Relaxed crystal structures

SbOCl (P21/c), relaxed in r2SCAN:
{"group": "P2_1/c", "cell": {"a": 8.013, "b": 11.02, "c": 9.645, "beta": 103.65}, "sites": [["Sb", "4e", 0.0287, 0.1677, 0.2345], ["Sb", "4e", 0.2169, 0.5259, 0.0766], ["Sb", "4e", 0.4085, 0.7428, 0.4081], ["O", "4e", 0.0301, 0.067, 0.4077], ["O", "4e", 0.2159, 0.6607, 0.9441], ["O", "4e", 0.2229, 0.6593, 0.2588], ["Cl", "4e", 0.097, 0.1465, 0.8672], ["Cl", "4e", 0.3806, 0.598, 0.5883], ["Cl", "4e", 0.3949, 0.1089, 0.3495]]}

Sb4O5Br2 (P21/c), relaxed in r2SCAN:
{"group": "P2_1/c", "cell": {"a": 6.73, "b": 5.199, "c": 13.477, "beta": 98.51}, "sites": [["Sb", "4e", 0.1709, 0.2763, 0.0552], ["Sb", "4e", 0.8057, 0.3899, 0.2006], ["O", "2a", 0, 0, 0], ["O", "4e", 0.0669, 0.1643, 0.2093], ["O", "4e", 0.9323, 0.5064, 0.0813], ["Br", "4e", 0.5161, 0.791, 0.1176]]}

SbOBr (P4/nmm), relaxed in r2SCAN:
{"group": "P4/nmm", "origin": 2, "cell": {"a": 3.811, "c": 8.579}, "sites": [["Sb", "2c", 0.25, 0.25, 0.1409], ["O", "2a", 0.75, 0.25, 0], ["Br", "2c", 0.25, 0.25, 0.6752]]}

SbOBr (Pcca), relaxed in r2SCAN:
{"group": "Pcca", "cell": {"a": 11.163, "b": 8.601, "c": 5.883}, "sites": [["Sb", "8f", 0.1268, 0.1431, 0.0741], ["O", "4c", 0, 0.0234, 0.25], ["O", "4d", 0.25, 0, 0.2119], ["Br", "8f", 0.1347, 0.3321, 0.4405]]}

RbSbO2 (C2/c), relaxed in r2SCAN:
{"group": "C2/c", "cell": {"a": 8, "b": 9.03, "c": 5.596, "beta": 123.35}, "sites": [["Rb", "4e", 0, 0.6416, 0.25], ["Sb", "4e", 0, 0.0891, 0.25], ["O", "8f", 0.1756, 0.9529, 0.2102]]}

HgSbO3 (P-31m), relaxed in r2SCAN:
{"group": "P-31m", "cell": {"a": 5.296, "c": 7.552}, "sites": [["Hg", "2e", 0, 0, 0.17], ["Sb", "2d", "1/3", "2/3", 0.5], ["O", "6k", 0.3732, 0, 0.3554]]}

Hg2Sb4O5Br4 (C2/c), relaxed in r2SCAN:
{"group": "C2/c", "cell": {"a": 24.636, "b": 5.178, "c": 13.302, "beta": 112.1}, "sites": [["Hg", "8f", 0.028, 0.9838, 0.1032], ["Sb", "8f", 0.2006, 0.4749, 0.4185], ["Sb", "8f", 0.1914, 0.1415, 0.6751], ["O", "4c", 0.25, 0.25, 0], ["O", "8f", 0.2297, 0.5878, 0.2837], ["O", "8f", 0.2298, 0.2554, 0.5729], ["Br", "8f", 0.1073, 0.5164, 0.5619], ["Br", "8f", 0.0859, 0.9566, 0.3065]]}

Hg6Sb4O5Br8 (C2/c), relaxed in r2SCAN:
{"group": "C2/c", "cell": {"a": 41.444, "b": 5.179, "c": 13.188, "beta": 96.75}, "sites": [["Hg", "8f", 0.0169, 1.0001, 0.924], ["Hg", "8f", 0.1268, 0.4893, 0.6949], ["Hg", "8f", 0.0942, 0.5042, 0.8493], ["Sb", "8f", 0.2225, 0.9751, 0.5369], ["Sb", "8f", 0.2174, 0.6381, 0.2716], ["O", "4d", 0.25, 0.75, 0], ["O", "8f", 0.2387, 0.0894, 0.6981], ["O", "8f", 0.2388, 0.7549, 0.4085], ["Br", "8f", 0.1704, 0.0128, 0.3074], ["Br", "8f", 0.0478, 0.9999, 0.768], ["Br", "8f", 0.1595, 0.4596, 0.5437], ["Br", "8f", 0.0636, 0.5011, 0.0062]]}

Hg4Sb4O5Br6 (P21/c), relaxed in r2SCAN:
{"group": "P2_1/c", "cell": {"a": 16.018, "b": 5.179, "c": 13.244, "beta": 93.92}, "sites": [["Hg", "4e", 0.1831, 0.2381, 0.2335], ["Hg", "4e", 0.0995, 0.253, 0.0606], ["Sb", "4e", 0.4292, 0.7251, 0.4471], ["Sb", "4e", 0.4163, 0.3896, 0.7092], ["O", "2d", 0.5, 0.5, 0], ["O", "4e", 0.4709, 0.8386, 0.2953], ["O", "4e", 0.4711, 0.5053, 0.5848], ["Br", "4e", 0.2952, 0.7647, 0.6456], ["Br", "4e", 0.2677, 0.2091, 0.4028], ["Br", "4e", 0.0217, 0.2516, 0.8861]]}

Hg2Sb4O5Br4 (C2), relaxed in r2SCAN:
{"group": "C2", "cell": {"a": 24.807, "b": 5.092, "c": 13.282, "beta": 111.42}, "sites": [["Hg", "4c", 0.0297, 0.01, 0.8512], ["Hg", "4c", 0.0265, 0.0412, 0.354], ["Sb", "4c", 0.2024, 0.5441, 0.6697], ["Sb", "4c", 0.2006, 0.4977, 0.1715], ["Sb", "4c", 0.1932, 0.8781, 0.9228], ["Sb", "4c", 0.1904, 0.1477, 0.4288], ["O", "4c", 0.2293, 0.6165, 0.0377], ["O", "4c", 0.2371, 0.7342, 0.8323], ["O", "4c", 0.237, 0.2172, 0.7344], ["O", "4c", 0.2221, 0.2376, 0.3135], ["O", "4c", 0.2298, 0.4332, 0.5307], ["Br", "4c", 0.1099, 0.5011, 0.8103], ["Br", "4c", 0.1075, 0.5328, 0.3162], ["Br", "4c", 0.0872, -0.0065, 0.0538], ["Br", "4c", 0.0837, 0.0761, 0.5557]]}

Hg2Sb4O5Br4 (P21/c), relaxed in r2SCAN:
{"group": "P2_1/c", "cell": {"a": 22.911, "b": 5.134, "c": 13.302, "beta": 95.16}, "sites": [["Hg", "4e", 0.1286, 0.2259, 0.2364], ["Hg", "4e", 0.0702, 0.2534, 0.0621], ["Sb", "4e", 0.3019, 0.7126, 0.4688], ["Sb", "4e", 0.2958, 0.3879, 0.7285], ["Sb", "4e", 0.4007, 0.26, 0.5739], ["Sb", "4e", 0.4119, 0.6234, 0.3159], ["O", "4e", 0.3384, 0.4719, 0.0202], ["O", "4e", 0.3332, 0.8404, 0.318], ["O", "4e", 0.3368, 0.5174, 0.6099], ["O", "4e", 0.3748, 0.1558, 0.729], ["O", "4e", 0.3761, 0.5049, 0.441], ["Br", "4e", 0.2112, 0.7655, 0.6575], ["Br", "4e", 0.1863, 0.1835, 0.4078], ["Br", "4e", 0.0151, 0.254, 0.8866], ["Br", "4e", 0.4996, 0.2328, 0.3839]]}

Hg2Sb4O5Br4 (C2/c), relaxed in r2SCAN:
{"group": "C2/c", "cell": {"a": 24.064, "b": 5.202, "c": 13.346, "beta": 110.57}, "sites": [["Hg", "8f", 0.0299, 0.9929, 0.9367], ["Sb", "8f", 0.1995, 0.4751, 0.9234], ["Sb", "8f", 0.1918, 0.1404, 0.1789], ["O", "4d", 0.25, 0.25, 0.5], ["O", "8f", 0.2296, 0.5864, 0.7837], ["O", "8f", 0.2298, 0.2538, 0.0738], ["Br", "8f", 0.1068, 0.5156, 0.0649], ["Br", "8f", 0.0878, 0.9769, 0.8094]]}

Hg2Sb4O5Br4 (P21/c), relaxed in r2SCAN:
{"group": "P2_1/c", "cell": {"a": 22.976, "b": 5.191, "c": 13.327, "beta": 101.14}, "sites": [["Hg", "4e", 0.1303, 0.2375, 0.2595], ["Hg", "4e", 0.0701, 0.2522, 0.0752], ["Sb", "4e", 0.3005, 0.7107, 0.4346], ["Sb", "4e", 0.2955, 0.3856, 0.1725], ["Sb", "4e", 0.4016, 0.2605, 0.3812], ["Sb", "4e", 0.4113, 0.6176, 0.6424], ["O", "4e", 0.3445, 0.4942, 0.9051], ["O", "4e", 0.3331, 0.8371, 0.6061], ["O", "4e", 0.3332, 0.5015, 0.3145], ["O", "4e", 0.3747, 0.1584, 0.2128], ["O", "4e", 0.373, 0.4919, 0.5021], ["Br", "4e", 0.2094, 0.7549, 0.2064], ["Br", "4e", 0.1882, 0.2083, 0.4425], ["Br", "4e", 0.0145, 0.2522, 0.8899], ["Br", "4e", 0.4999, 0.2235, 0.616]]}
